Relaxed crystal structures

Nd2GeSe (P4/mmm), relaxed in r2SCAN+rVV10:
{"group": "P4/mmm", "cell": {"a": 4.254, "c": 5.997}, "sites": [["Nd", "1a", 0, 0, 0], ["Nd", "1d", 0.5, 0.5, 0.5], ["Ge", "1b", 0, 0, 0.5], ["Se", "1c", 0.5, 0.5, 0]]}

La2PbSe (P4/mmm), relaxed in r2SCAN+rVV10:
{"group": "P4/mmm", "cell": {"a": 4.512, "c": 6.369}, "sites": [["La", "1a", 0, 0, 0], ["La", "1d", 0.5, 0.5, 0.5], ["Pb", "1b", 0, 0, 0.5], ["Se", "1c", 0.5, 0.5, 0]]}

La2PbSe (I41/amd), relaxed in r2SCAN+rVV10:
{"group": "I4_1/amd", "origin": 2, "cell": {"a": 6.377, "c": 12.738}, "sites": [["La", "8e", 0, 0.25, 0.1302], ["Pb", "4a", 0, 0.75, 0.125], ["Se", "4b", 0, 0.25, 0.375]]}

Ac2PbSe (P4/mmm), relaxed in r2SCAN+rVV10:
{"group": "P4/mmm", "cell": {"a": 4.68, "c": 6.603}, "sites": [["Ac", "1a", 0, 0, 0], ["Ac", "1d", 0.5, 0.5, 0.5], ["Pb", "1b", 0, 0, 0.5], ["Se", "1c", 0.5, 0.5, 0]]}

Ba2PbSe (Cmcm), relaxed in r2SCAN+rVV10:
{"group": "Cmcm", "cell": {"a": 5.009, "b": 26.23, "c": 4.728}, "sites": [["Ba", "4c", 0, 0.067, 0.25], ["Ba", "4c", 0, 0.3128, 0.25], ["Pb", "4c", 0, 0.4618, 0.25], ["Se", "4c", 0, 0.1902, 0.25]]}

Ac2PbSe (R-3m), relaxed in r2SCAN+rVV10:
{"group": "R-3m", "cell": {"a": 4.727, "c": 22.507}, "sites": [["Ac", "6c", 0, 0, 0.2512], ["Pb", "3b", 0, 0, 0.5], ["Se", "3a", 0, 0, 0]]}

La2SnSe (P4/mmm), relaxed in r2SCAN+rVV10:
{"group": "P4/mmm", "cell": {"a": 4.491, "c": 6.342}, "sites": [["La", "1a", 0, 0, 0], ["La", "1d", 0.5, 0.5, 0.5], ["Sn", "1b", 0, 0, 0.5], ["Se", "1c", 0.5, 0.5, 0]]}

Ac2PbSe (I41/amd), relaxed in r2SCAN+rVV10:
{"group": "I4_1/amd", "origin": 2, "cell": {"a": 6.615, "c": 13.238}, "sites": [["Ac", "8e", 0, 0.25, 0.1283], ["Pb", "4a", 0, 0.75, 0.125], ["Se", "4b", 0, 0.25, 0.375]]}

Ac2PbSe (Cmcm), relaxed in r2SCAN+rVV10:
{"group": "Cmcm", "cell": {"a": 4.625, "b": 25.317, "c": 4.706}, "sites": [["Ac", "4c", 0, 0.0677, 0.25], ["Ac", "4c", 0, 0.315, 0.25], ["Pb", "4c", 0, 0.4518, 0.25], ["Se", "4c", 0, 0.1918, 0.25]]}
